Relaxed surfaces of Sr5Ta6O20 (P21)

Miller indices refer to the conventional cell with roughly a = 7.9 Å, b = 5.6 Å, c = 19.3 Å, beta = 95.9°. A slab's termination, or an adsorbate's site, needn't be the most stable one. Unless it was free, the lattice is the bulk crystal's, which may come from another functional.

A (12-4) slab (200 O, 50 Sr and 60 Ta atoms), relaxed in r2SCAN+rVV10 with the first 126 atoms held:
310
Lattice="16.7576 0 0 -5.6631 21.5624 0 0 0 28.8862" pbc="T T F"
Ta 4.563 17.966 12.055
O -2.36 9.92 12.214
Ta -0.102 21.036 12.155
Ta 0.867 2.636 12.333
Ta 12.971 5.801 12.444
O 5.889 9.935 12.414
Sr 6.473 7.304 12.538
Sr -1.017 14.491 12.513
O 5.048 16.095 12.48
O 1.171 13.029 12.56
O 9.827 13.123 12.602
Sr 11.072 17.643 12.639
O 1.574 0.711 12.71
O 12.094 11.497 12.655
O -3.572 16.118 12.674
O 0.482 19.218 12.678
O 8.628 19.156 12.74
O 9.663 0.795 12.787
O 7.43 14.566 12.761
O 2.769 17.525 12.815
Sr 6.407 20.743 12.756
Sr 7.413 2.318 12.91
O 13.605 3.779 12.865
Sr -0.059 9.482 12.928
Ta 10.161 11.036 12.926
O 15.856 2.071 12.991
O 5.008 3.609 12.969
O 8.88 6.881 12.996
O 0.293 6.997 13.001
O -1.896 20.666 12.954
O 11.189 5.144 13.089
Ta 5.527 14.175 13.086
Ta 0.824 17.349 13.241
Ta -3.84 20.418 13.343
O 10.523 9.3 13.449
Ta 13.953 2.027 13.493
O 2.352 9.339 13.526
O 8.243 11.045 13.49
Ta 9.26 5.192 13.624
Sr 2.692 6.807 13.576
O 3.586 14.094 13.601
O -2.241 12.444 13.653
Sr 12.034 13.881 13.715
O 1.241 15.471 13.699
O 9.906 15.568 13.716
O -1.072 17.081 13.683
O 5.148 18.569 13.85
O 11.021 20.208 13.815
O 6.047 0.185 13.935
O 12.011 1.653 13.859
O 7.341 4.718 13.938
Sr 12.922 8.917 13.929
O 5.919 12.476 13.859
O -3.459 18.568 13.942
O 14.186 0.029 14.033
Sr 3.705 1.682 14.098
O 1.497 3.015 14.093
O 13.495 6.393 14.115
Ta 6.444 10.417 14.102
O 9.6 3.12 14.158
O 4.988 6.251 14.234
Ta 1.769 13.558 14.277
Ta -2.865 16.738 14.412
Ta 9.228 19.807 14.512
O 6.97 8.691 14.571
Ta 10.197 1.407 14.689
Ta 5.543 4.572 14.801
O -1.538 8.706 14.771
O -2.379 14.866 14.837
Sr -0.955 6.076 14.895
O 10.501 11.8 14.917
Sr 8.313 13.262 14.87
O 4.666 10.269 15.012
O 2.399 11.894 14.959
O 5.758 14.889 15.031
Sr 3.645 16.414 14.996
O 9.811 17.989 15.035
O 0.003 13.338 15.118
O 1.2 17.928 15.097
Sr -1.021 19.514 15.113
O 5.24 21.045 15.067
O -3.427 21.129 15.143
O 6.177 2.55 15.222
O 12.098 16.296 15.172
O 8.428 0.842 15.348
Sr -0.015 1.089 15.267
O 14.338 2.38 15.326
Sr 9.271 8.254 15.285
Ta 2.733 9.807 15.283
O 7.434 19.438 15.311
O 3.762 3.916 15.446
O 1.452 5.652 15.353
O 9.623 5.768 15.358
Ta -1.901 12.947 15.443
Ta 10.154 16.12 15.598
Ta 5.49 19.19 15.7
O 3.095 8.071 15.806
O 0.815 9.817 15.847
Ta 6.525 0.799 15.85
Sr 12.022 5.578 15.932
O 11.682 8.11 15.883
Ta 1.832 3.963 15.981
O 7.089 11.216 16.01
O 12.916 12.866 15.958
O 8.258 15.853 16.04
Sr 4.607 12.652 16.072
O 10.571 14.242 16.056
O 2.479 14.339 16.073
O 4.583 0.424 16.216
O -1.508 11.247 16.216
O -2.28 17.34 16.206
O 3.593 18.98 16.172
O -0.087 3.49 16.295
Sr 5.495 7.689 16.286
O 5.87 17.34 16.299
O 9.714 20.519 16.292
O 1.095 20.363 16.39
Sr 13.035 0.453 16.455
O 10.827 1.786 16.45
O 2.172 1.891 16.515
O 6.067 5.164 16.472
Ta -0.983 9.188 16.459
O 14.317 5.023 16.591
Ta 11.099 12.33 16.634
Ta 6.465 15.509 16.769
Ta 1.8 18.579 16.869
O 4.107 17.261 7.306
O 6.708 7.705 7.49
O 4.145 11.772 7.584
O -0.259 2.57 7.773
Sr 5.197 9.655 7.99
O 11.132 18.249 8.083
Sr 9.357 19.804 8.152
O 1.198 16.845 8.505
O 8.096 4.824 8.604
Ta 3.175 16.493 8.561
Ta 7.331 6.67 8.824
O 0.538 11.294 8.806
Ta 0.174 1.253 8.934
O 2.02 1.584 8.93
O 3.641 8.025 8.853
O 6.18 13.426 8.894
O 3.743 14.772 8.894
O -2.955 19.299 8.94
O -5.278 20.857 8.92
O 14.825 0.673 8.978
O 12.351 14.888 8.962
Sr 10.245 16.173 8.978
Ta 4.505 12.668 9.122
O 8.063 17.594 9.133
Sr 1.307 9.021 9.218
O 12.481 2.21 9.277
Sr 1.519 4.055 9.279
O -0.381 5.395 9.535
Ta -4.621 18.975 9.527
O 8.512 7.64 9.749
Ta -0.076 15.944 9.699
Ta 13.199 0.647 9.909
O 8.963 1.817 9.95
Sr 14.563 3.873 9.905
O 5.18 11.078 9.948
Sr 6.576 15.597 9.94
Ta 8.168 3.519 9.972
O 5.932 6.524 10.034
O 0.555 14.291 10.022
O -1.864 15.851 10.046
O 7.609 20.231 10.009
O 4.046 4.684 10.08
O 13.304 10.927 10.059
Ta 3.815 6.717 10.172
O 2.753 12.63 10.241
O 8.589 14.303 10.242
O 3.62 17.284 10.226
Sr -2.652 21.333 10.165
Sr 14.015 8.625 10.314
Ta 0.806 12.042 10.42
O -4.454 17.237 10.365
O 10.078 18.927 10.448
Sr 1.557 19.014 10.376
O -0.376 20.371 10.437
O -0.031 2.255 10.535
O 6.452 3.207 10.515
O 1.966 6.503 10.465
O -0.408 8.1 10.523
O 11.147 0.263 10.574
Ta -3.866 15.349 10.6
O 12.536 4.917 10.709
Sr 7.463 12.033 10.82
Ta 8.305 18.479 10.821
Ta 9.354 0.121 11.111
O 1.429 10.434 11.146
O -0.984 12.152 11.137
Ta 4.5 3.186 11.246
Ta -0.127 6.337 11.224
O 9.584 10.583 11.216
O 0.562 16.775 11.234
Sr 10.194 8.18 11.337
O 5.106 13.574 11.347
O 11.047 15.19 11.294
O 6.223 18.313 11.302
O 3.794 19.785 11.343
O 7.42 0.035 11.416
O 2.705 2.807 11.44
O -3.238 13.702 11.422
Sr 2.797 14.804 11.421
O 4.881 1.309 11.536
Sr 11.43 3.054 11.504
O 8.895 4.168 11.516
O 8.732 16.712 11.515
O -4.171 19.802 11.484
O 13.523 1.208 11.634
Ta -2.928 11.639 11.636
O 14.824 5.987 11.676
O 4.161 7.536 11.74
O 12.452 7.539 11.817
O 0.644 4.462 11.875
Ta 9.253 14.824 11.941
Sr 3.674 10.95 12.032
O -0.449 7.378 16.94
Sr 8.269 4.074 16.951
Ta 2.671 0.076 17.068
O 7.744 7.767 17.223
O 13.952 8.926 17.238
O 11.499 10.608 17.24
O 6.989 13.541 17.227
Sr -3.531 15.256 17.215
O 2.438 16.818 17.245
Ta 14.915 3.357 17.303
O -1.692 13.689 17.34
O -2.126 19.859 17.266
O 3.158 10.574 17.364
Sr 0.687 12.04 17.377
O 10.479 16.698 17.44
Sr 8.372 18.095 17.38
Sr 1.846 6.907 17.488
O 9.304 12.23 17.522
O 4.637 14.927 17.466
Sr 9.208 0.143 17.574
O 6.961 1.272 17.608
O 5.764 19.99 17.603
O 15.305 1.26 17.675
O 2.397 4.498 17.673
O 10.575 4.513 17.711
Ta 12.15 8.645 17.735
Ta 7.482 11.781 17.708
O -4.717 21.081 17.692
O 12.982 2.805 17.765
O 0.153 18.327 17.849
Sr 4.39 2.888 18.137
Ta 2.753 15.039 18.099
O -0.452 9.895 18.204
Ta -1.858 18.022 18.154
O 12.424 6.845 18.311
O 0.862 14.559 18.304
O 7.044 16.303 18.313
O -3.815 17.709 18.319
Ta 10.197 21.098 18.377
Ta 11.189 2.927 18.513
Sr 14.772 6.445 18.497
O 4.046 7.489 18.475
O 10.134 8.473 18.527
O 5.594 11.532 18.453
O 11.679 13.15 18.458
O 2.611 19.434 18.611
O 9.219 2.365 18.684
Sr -2.398 11.196 18.682
O -1.504 16.256 18.664
O 10.186 19.066 18.665
O 3.331 0.591 18.762
O 15.411 4.136 18.844
O 3.051 12.926 18.822
O 6.75 3.828 18.895
Ta 8.266 8.332 18.856
O 8.136 10.352 18.94
Ta 3.821 11.265 18.914
O 8.108 20.655 18.944
Sr -0.2 20.915 18.862
O 11.416 0.775 19.01
Ta 11.321 17.596 19.2
Ta -0.834 14.285 19.289
Ta 6.293 20.639 19.256
O 12.483 9.593 19.399
O -0.551 12.492 19.535
O 6.398 8.547 19.646
Sr 10.589 10.958 19.641
Sr 10.75 5.963 19.692
O 2.848 15.891 19.68
O -1.671 19.009 19.747
Ta 7.44 2.271 19.787
O -2.899 14.099 19.892
O 5.756 1.525 19.979
O 8.474 6.818 19.971
Ta 4.649 8.18 20.038
O 11.242 15.756 19.956
O 10.812 21.467 20.014
O 8.23 0.17 20.119
O 11.471 3.699 20.103
Ta 12.027 14.031 20.068
Sr 0.787 17.041 20.244
Sr -3.733 20.484 20.241
O 3.727 9.92 20.287
Ta 3.075 19.973 20.328
O 5.041 19.881 20.514
O 11.858 18.451 20.694
Sr 6.746 5.335 20.813
O -0.294 15.078 20.828
O 4.755 6.824 21.226
O 11.361 12.772 21.174
O 7.75 3.21 21.303
O 1.947 19.055 21.355

A (21-1) slab (160 O, 40 Sr and 48 Ta atoms), relaxed in r2SCAN+rVV10 with the first 146 atoms held:
248
Lattice="13.7746 0 0 -5.7588 19.1889 0 0 0 31.6273" pbc="T T F"
Sr 1.294 1.523 12.029
Ta 4.745 1.506 12.042
Ta 11.617 1.505 12.022
O 10.509 8.6 12.113
O 7.159 10.831 12.059
O 3.723 8.59 12.25
O -4.34 17.896 12.18
O 10.349 5.708 12.377
O 2.24 17.906 12.395
Sr -4.479 15.076 12.513
Ta -1.043 15.063 12.494
Sr 2.392 15.092 12.524
Ta 5.868 15.063 12.533
O 10.502 3.025 12.627
O 3.656 5.716 12.625
O 9.469 12.472 12.613
O 3.667 3.022 12.715
O 2.252 12.506 12.843
O 10.38 0.208 12.865
O 4.583 16.639 12.992
O 3.64 0.217 13.06
O 6.027 7.087 13.071
O -1.191 7.092 13.302
Sr -1.049 4.49 13.423
Ta 2.428 4.516 13.425
Sr 5.855 4.503 13.412
Ta 9.287 4.516 13.389
O 4.551 13.982 13.393
O -2.045 16.665 13.371
O 5.992 1.667 13.552
O 4.647 11.066 13.582
O -2.203 13.988 13.557
O -2.129 11.065 13.735
O 12.572 1.693 13.766
O 1.21 8.65 13.788
O 8.202 8.649 13.945
Ta -3.343 18.072 13.865
Sr 0.109 18.055 13.877
Ta 3.558 18.073 13.886
O 0.252 15.354 14.005
O 1.137 3.049 14.144
O 1.119 5.736 14.08
O 6.821 15.403 14.223
O 8.115 5.744 14.261
Ta -3.323 12.348 14.35
Ta 3.563 12.343 14.348
Sr 0.229 10.931 14.391
O 1.185 0.31 14.472
O 8.291 3.074 14.518
Sr 6.959 10.979 14.495
Sr 10.564 8.904 14.567
O 8.204 0.319 14.678
Sr 3.521 8.875 14.681
O -4.463 16.685 14.722
Ta 0.122 7.5 14.761
Ta 7.011 7.506 14.763
O 2.488 16.682 14.802
O 10.584 4.479 14.924
O 9.178 14 14.912
O 3.378 4.468 15.148
O 9.325 11.113 15.139
Ta 6.988 1.778 15.244
O 2.458 14.009 15.18
Ta 0.117 1.778 15.264
Sr 10.441 1.795 15.251
O 5.881 8.872 15.335
O 2.531 11.104 15.281
O 4.807 18.168 15.402
O -0.906 8.863 15.472
O 5.72 5.981 15.599
O -2.389 18.178 15.617
Sr 4.667 15.348 15.735
Ta 8.103 15.335 15.716
Sr -2.236 15.364 15.746
O 5.874 3.297 15.849
O -0.973 5.988 15.847
O 4.84 12.744 15.835
Ta 1.24 15.335 15.755
O -0.961 3.294 15.937
O 5.751 0.48 16.087
O -2.377 12.778 16.065
O -0.046 16.911 16.214
O 12.787 0.489 16.282
O 1.399 7.359 16.293
O 7.955 7.365 16.524
Sr 1.227 4.775 16.634
Ta 4.659 4.788 16.611
Sr 8.097 4.762 16.645
Ta 11.575 4.788 16.647
O -0.077 14.254 16.615
O 7.102 16.937 16.593
O 1.364 1.939 16.774
O 0.019 11.338 16.804
O 6.943 14.26 16.779
O 7.943 1.965 16.988
O 10.356 8.922 17.01
O 7.017 11.337 16.957
Sr -4.519 18.327 17.099
Ta -1.07 18.345 17.108
Ta 5.803 18.344 17.087
O 3.574 8.921 17.167
O -4.376 15.626 17.227
O 10.266 6.008 17.302
O 10.283 3.321 17.366
O 2.193 15.675 17.445
O 3.487 6.016 17.483
Sr 9.376 11.204 17.613
Ta -1.065 12.615 17.57
Ta 5.824 12.62 17.572
O 10.331 0.582 17.694
O 3.663 3.346 17.74
Sr 2.33 11.251 17.717
Sr 5.935 9.176 17.789
O 3.576 0.591 17.9
Sr -1.107 9.147 17.903
O 4.684 16.957 17.944
Ta 2.383 7.778 17.985
Ta 9.269 7.773 17.983
O -2.141 16.954 18.024
O 5.955 4.751 18.146
O 4.55 14.272 18.134
O -1.25 4.74 18.37
O 4.697 11.385 18.361
O -2.171 14.281 18.402
Ta 2.36 2.05 18.466
Sr 5.812 2.068 18.473
Ta 9.263 2.051 18.486
O -2.097 11.376 18.503
O 1.252 9.144 18.557
O 0.178 18.441 18.624
O 8.241 9.135 18.694
O 1.092 6.253 18.821
O 6.758 18.451 18.839
Ta 3.475 15.607 18.938
Ta -3.389 15.607 18.977
Sr 0.039 15.621 18.957
Sr 6.91 15.636 18.968
O 1.245 3.569 19.071
O 8.174 6.26 19.069
O 0.212 13.016 19.057
O 8.186 3.567 19.159
O 1.123 0.753 19.309
O 6.77 13.05 19.287
O -4.674 17.184 19.436
O 8.159 0.761 19.504
O 10.545 7.632 19.515
O 9.621 1.135 7.558
O -2.741 14.821 7.936
Ta 8.906 1.287 9.133
O 7.95 2.912 9.186
Sr 6.631 14.536 9.274
O 6.706 17.198 9.417
Ta -3.462 15.182 9.481
O 2.248 18.842 9.525
O -4.355 16.854 9.612
O 6.688 12.222 9.795
O 8.478 5.489 9.875
O 8.983 13.953 9.983
O 2.532 11.668 10.13
Sr 10.647 4.224 10.2
O -1.814 6.069 10.245
O 3.324 6.808 10.218
O 9.27 10.822 10.31
O 2.344 16.284 10.336
O 10.361 1.341 10.35
Sr 3.504 4.142 10.417
Ta 7.171 4.313 10.369
O 5.824 8.462 10.514
Sr 4.528 17.527 10.515
O 3.399 1.554 10.699
O 5.729 5.504 10.666
Ta 7.958 17.657 10.699
O 5.021 15.166 10.837
Ta 1.245 17.719 10.806
O -0.856 8.564 10.875
O 5.799 2.9 11.033
Sr 4.914 10.68 11.01
Ta 8.094 12.054 11.032
O -2.314 15.021 11.005
O 12.649 2.827 11.238
O 12.915 0.116 11.26
Sr -2.311 10.655 11.284
Ta 1.262 12.183 11.299
Ta 4.718 7.235 11.386
Sr 1.524 7.975 11.361
Sr 8.077 8.556 11.424
O 0.069 19.156 11.361
O 0.169 13.783 11.537
Ta -1.996 7.318 11.578
O -0.019 16.489 11.606
O 1.486 4.214 11.795
O 0.223 10.807 11.803
O 7.287 16.39 11.836
O 7.139 13.757 12.012
O 7.95 4.081 12.061
O 9.075 14.462 19.723
Sr 3.323 4.813 19.774
Sr 10.656 4.933 19.754
Ta 7.092 5.041 19.814
O 3.32 7.684 19.78
O 2.54 17.181 19.887
O 10.482 2.445 19.959
Ta 0.135 4.973 20.038
O 2.299 14.352 20.011
O 3.313 2.392 20.121
Ta 1.13 18.682 20.214
O 5.942 8.846 20.405
O 9.331 11.603 20.363
O 4.762 15.504 20.36
O 2.5 11.673 20.457
Ta 8.16 18.586 20.46
O -0.98 9.086 20.622
Sr 4.676 12.858 20.611
Sr 4.875 18.002 20.625
O 5.517 5.866 20.744
Ta 1.091 12.914 20.703
O -2.324 15.862 20.693
O -1.081 6.365 20.783
Ta 8.124 12.939 20.831
O 6.005 0.902 20.863
O -1.016 3.617 20.926
Ta 4.715 7.66 21.013
Ta -2.32 7.854 21.121
Sr 1.451 9.43 21.057
Sr -2.161 11.218 21.072
Sr 8.073 9.683 21.194
O 12.91 0.965 21.307
O 1.454 4.865 21.33
O 7.169 17.159 21.253
O 0.164 17.29 21.373
Sr 1.367 2.194 21.522
O 7.986 4.831 21.523
Ta 11.398 2.114 21.56
O 0.153 11.593 21.627
O 6.827 11.822 21.589
O 0.04 14.367 21.691
O -4.368 18.706 21.827
O 10.424 9.212 21.919
Ta -0.981 15.944 21.99
O 10.35 0.738 22.074
O 10.382 6.407 22.119
O 8.634 13.933 22.277
O 3.854 8.296 22.436
Sr -4.485 16.275 22.382
O 10.605 3.497 22.745
Ta 9.412 4.967 22.837
O -1.958 16.131 23.464
O 8.853 5.324 24.44

A (12-4) slab (200 O, 50 Sr and 60 Ta atoms), relaxed in r2SCAN+rVV10 with the first 126 atoms held:
310
Lattice="16.7576 0 0 -5.6631 21.5624 0 0 0 28.8862" pbc="T T F"
Ta 4.563 17.966 12.055
O -2.36 9.92 12.214
Ta -0.102 21.036 12.155
Ta 0.867 2.636 12.333
Ta 12.971 5.801 12.444
O 5.889 9.935 12.414
Sr 6.473 7.304 12.538
Sr -1.017 14.491 12.513
O 5.048 16.095 12.48
O 1.171 13.029 12.56
O 9.827 13.123 12.602
Sr 11.072 17.643 12.639
O 1.574 0.711 12.71
O 12.094 11.497 12.655
O -3.572 16.118 12.674
O 0.482 19.218 12.678
O 8.628 19.156 12.74
O 9.663 0.795 12.787
O 7.43 14.566 12.761
O 2.769 17.525 12.815
Sr 6.407 20.743 12.756
Sr 7.413 2.318 12.91
O 13.605 3.779 12.865
Sr -0.059 9.482 12.928
Ta 10.161 11.036 12.926
O 15.856 2.071 12.991
O 5.008 3.609 12.969
O 8.88 6.881 12.996
O 0.293 6.997 13.001
O -1.896 20.666 12.954
O 11.189 5.144 13.089
Ta 5.527 14.175 13.086
Ta 0.824 17.349 13.241
Ta -3.84 20.418 13.343
O 10.523 9.3 13.449
Ta 13.953 2.027 13.493
O 2.352 9.339 13.526
O 8.243 11.045 13.49
Ta 9.26 5.192 13.624
Sr 2.692 6.807 13.576
O 3.586 14.094 13.601
O -2.241 12.444 13.653
Sr 12.034 13.881 13.715
O 1.241 15.471 13.699
O 9.906 15.568 13.716
O -1.072 17.081 13.683
O 5.148 18.569 13.85
O 11.021 20.208 13.815
O 6.047 0.185 13.935
O 12.011 1.653 13.859
O 7.341 4.718 13.938
Sr 12.922 8.917 13.929
O 5.919 12.476 13.859
O -3.459 18.568 13.942
O 14.186 0.029 14.033
Sr 3.705 1.682 14.098
O 1.497 3.015 14.093
O 13.495 6.393 14.115
Ta 6.444 10.417 14.102
O 9.6 3.12 14.158
O 4.988 6.251 14.234
Ta 1.769 13.558 14.277
Ta -2.865 16.738 14.412
Ta 9.228 19.807 14.512
O 6.97 8.691 14.571
Ta 10.197 1.407 14.689
Ta 5.543 4.572 14.801
O -1.538 8.706 14.771
O -2.379 14.866 14.837
Sr -0.955 6.076 14.895
O 10.501 11.8 14.917
Sr 8.313 13.262 14.87
O 4.666 10.269 15.012
O 2.399 11.894 14.959
O 5.758 14.889 15.031
Sr 3.645 16.414 14.996
O 9.811 17.989 15.035
O 0.003 13.338 15.118
O 1.2 17.928 15.097
Sr -1.021 19.514 15.113
O 5.24 21.045 15.067
O -3.427 21.129 15.143
O 6.177 2.55 15.222
O 12.098 16.296 15.172
O 8.428 0.842 15.348
Sr -0.015 1.089 15.267
O 14.338 2.38 15.326
Sr 9.271 8.254 15.285
Ta 2.733 9.807 15.283
O 7.434 19.438 15.311
O 3.762 3.916 15.446
O 1.452 5.652 15.353
O 9.623 5.768 15.358
Ta -1.901 12.947 15.443
Ta 10.154 16.12 15.598
Ta 5.49 19.19 15.7
O 3.095 8.071 15.806
O 0.815 9.817 15.847
Ta 6.525 0.799 15.85
Sr 12.022 5.578 15.932
O 11.682 8.11 15.883
Ta 1.832 3.963 15.981
O 7.089 11.216 16.01
O 12.916 12.866 15.958
O 8.258 15.853 16.04
Sr 4.607 12.652 16.072
O 10.571 14.242 16.056
O 2.479 14.339 16.073
O 4.583 0.424 16.216
O -1.508 11.247 16.216
O -2.28 17.34 16.206
O 3.593 18.98 16.172
O -0.087 3.49 16.295
Sr 5.495 7.689 16.286
O 5.87 17.34 16.299
O 9.714 20.519 16.292
O 1.095 20.363 16.39
Sr 13.035 0.453 16.455
O 10.827 1.786 16.45
O 2.172 1.891 16.515
O 6.067 5.164 16.472
Ta -0.983 9.188 16.459
O 14.317 5.023 16.591
Ta 11.099 12.33 16.634
Ta 6.465 15.509 16.769
Ta 1.8 18.579 16.869
O 6.693 7.759 7.474
O 4.054 11.788 7.48
Sr 5.097 9.657 7.88
O 16.01 2.748 8.014
O 11.152 18.32 8.134
Sr 9.278 19.77 8.182
O 1.676 1.579 8.513
O 0.535 17.153 8.609
O 8.066 4.945 8.674
O 14.637 0.577 8.791
O 0.488 11.333 8.792
O 6.312 13.125 8.846
Ta -0.097 1.288 8.928
Ta 7.274 6.767 8.856
O 3.538 8.08 8.86
Ta 4.463 12.676 9.014
O 4.18 14.594 9.03
O 12.286 14.877 8.964
Sr 10.235 16.253 9.002
O -3.019 19.517 8.957
O 7.979 17.573 9.128
O -5.472 20.874 9.092
Sr 1.231 9.057 9.219
Sr 1.619 3.971 9.278
O 12.555 2.317 9.358
O 4.432 2.377 9.351
O -0.265 5.438 9.52
Ta -4.639 19.092 9.612
Sr 3.337 0.151 9.664
Sr 6.329 15.497 9.734
Ta -0.15 15.943 9.744
Sr 14.562 3.973 9.753
O 8.452 7.748 9.787
Ta 13.118 0.66 9.925
O 5.132 10.991 9.872
O 0.643 14.27 9.928
O 9 1.944 10.007
O 13.296 10.906 10.023
Ta 8.199 3.64 10.051
O 5.864 6.678 10.055
O 7.639 20.234 10.074
O 2.764 12.556 10.221
O 8.547 14.303 10.195
O -1.944 15.77 10.191
Sr 1.611 18.768 10.176
O 3.919 4.92 10.324
Ta 3.761 6.869 10.278
Sr 13.977 8.591 10.322
O -4.412 17.263 10.348
Ta 0.799 12.124 10.368
O 3.776 17.395 10.446
O -0.295 20.403 10.423
O 11.145 0.305 10.506
O -0.481 8.128 10.547
O 10.045 18.805 10.465
O -0.067 2.165 10.576
O 1.906 6.716 10.64
Ta -3.893 15.36 10.578
O 6.559 3.376 10.729
O 12.506 4.99 10.71
Sr 7.348 11.931 10.748
Ta 8.209 18.419 10.823
Ta 4.454 3.111 10.994
Ta 9.312 0.136 11.111
O -1.036 12.224 11.13
Sr 2.948 14.981 11.089
Ta -0.112 6.36 11.197
O 1.337 10.481 11.154
O 9.607 10.569 11.232
Sr 10.184 8.168 11.323
O 11.003 15.252 11.313
O 0.549 16.703 11.329
O 7.432 0.142 11.437
O 2.599 2.755 11.368
O 5.21 13.465 11.394
Sr 11.404 3.082 11.457
O -3.348 13.679 11.479
O 6.3 18.436 11.453
O 3.833 19.88 11.458
O 9.016 4.277 11.58
Ta -2.927 11.649 11.567
O 8.693 16.688 11.559
O -4.248 19.743 11.571
O 13.539 1.168 11.661
O 14.806 6.004 11.655
O 4.864 1.271 11.772
O 4.154 7.746 11.823
Sr 3.678 10.846 11.843
O 0.569 4.455 11.9
O 12.439 7.562 11.884
Ta 9.188 14.8 11.855
Sr 8.31 4.132 16.843
Ta 2.712 0.143 16.973
O -0.385 7.509 17.108
Sr 0.912 12.244 17.075
Sr -3.459 15.23 17.137
Ta 14.906 3.357 17.246
O 7.775 7.669 17.238
O 14.039 9.013 17.328
O 11.715 10.685 17.26
O 6.991 13.53 17.288
O -2.17 19.805 17.288
O 3.092 10.475 17.418
O 2.324 16.799 17.361
Sr 8.273 18.149 17.356
Sr 9.222 0.12 17.536
Sr 1.96 6.851 17.483
O -1.693 13.57 17.492
O 4.64 15.062 17.49
O 6.959 1.234 17.647
O 9.343 12.145 17.588
O 10.441 16.606 17.573
O 15.37 1.263 17.707
O 13.016 2.753 17.733
O 2.405 4.48 17.691
O 10.634 4.51 17.742
Ta 12.145 8.62 17.735
Ta 7.425 11.739 17.721
O 5.789 19.938 17.655
O -4.69 21.062 17.715
Sr 4.547 3.097 17.957
O 0.131 18.359 17.953
Ta 2.821 14.994 18.078
Ta -1.806 18.1 18.118
O 12.492 6.858 18.325
O 7.113 16.316 18.309
Ta 10.214 21.151 18.337
O 10.195 8.568 18.385
Sr -2.815 11.426 18.355
O 5.574 11.439 18.427
O 0.832 14.352 18.414
Ta 11.208 2.879 18.465
Sr 14.807 6.36 18.535
O 4.105 7.46 18.485
O 3.242 12.981 18.501
O 11.725 13.293 18.469
O -3.812 17.57 18.545
O -0.413 10.016 18.589
O -1.469 16.184 18.597
O 3.36 0.572 18.732
O 9.266 2.32 18.672
O 2.617 19.407 18.659
O 15.393 4.095 18.829
Ta 8.344 8.265 18.833
O 6.83 3.87 18.864
O 8.103 10.263 18.938
Ta 3.725 11.22 18.945
O 8.199 20.524 18.881
Sr -0.135 21.033 18.873
O 11.521 0.734 18.998
Ta 11.221 17.324 19.042
O 10.387 18.948 19.104
Ta -0.871 14.474 19.265
Ta 6.366 20.603 19.266
O 12.472 9.606 19.401
Sr 10.522 10.913 19.616
O 2.851 15.711 19.738
Ta 7.492 2.318 19.766
Sr 10.908 5.836 19.761
O 6.574 8.216 19.762
O -1.82 18.979 19.771
O 5.815 1.577 20.022
O 8.746 6.788 19.95
O 1.915 11.2 19.969
O -0.86 12.423 19.964
O -2.914 14.172 19.999
Sr -3.688 20.699 20.002
O 10.797 21.47 20.012
O 8.263 0.173 20.149
O 11.54 3.577 20.09
Ta 4.767 8.08 20.062
Ta 0.131 10.903 20.066
Ta 12.022 14.064 20.136
Sr 1.007 17.097 20.225
O 4.1 9.864 20.329
O 11.231 15.851 20.302
Ta 3.135 19.993 20.345
O 5.1 19.886 20.527
Sr 6.874 5.418 20.753
O -0.273 15.168 20.813
O 11.42 12.732 21.171
O 7.853 3.281 21.26
O 4.733 6.732 21.269
O 2.055 19.047 21.412
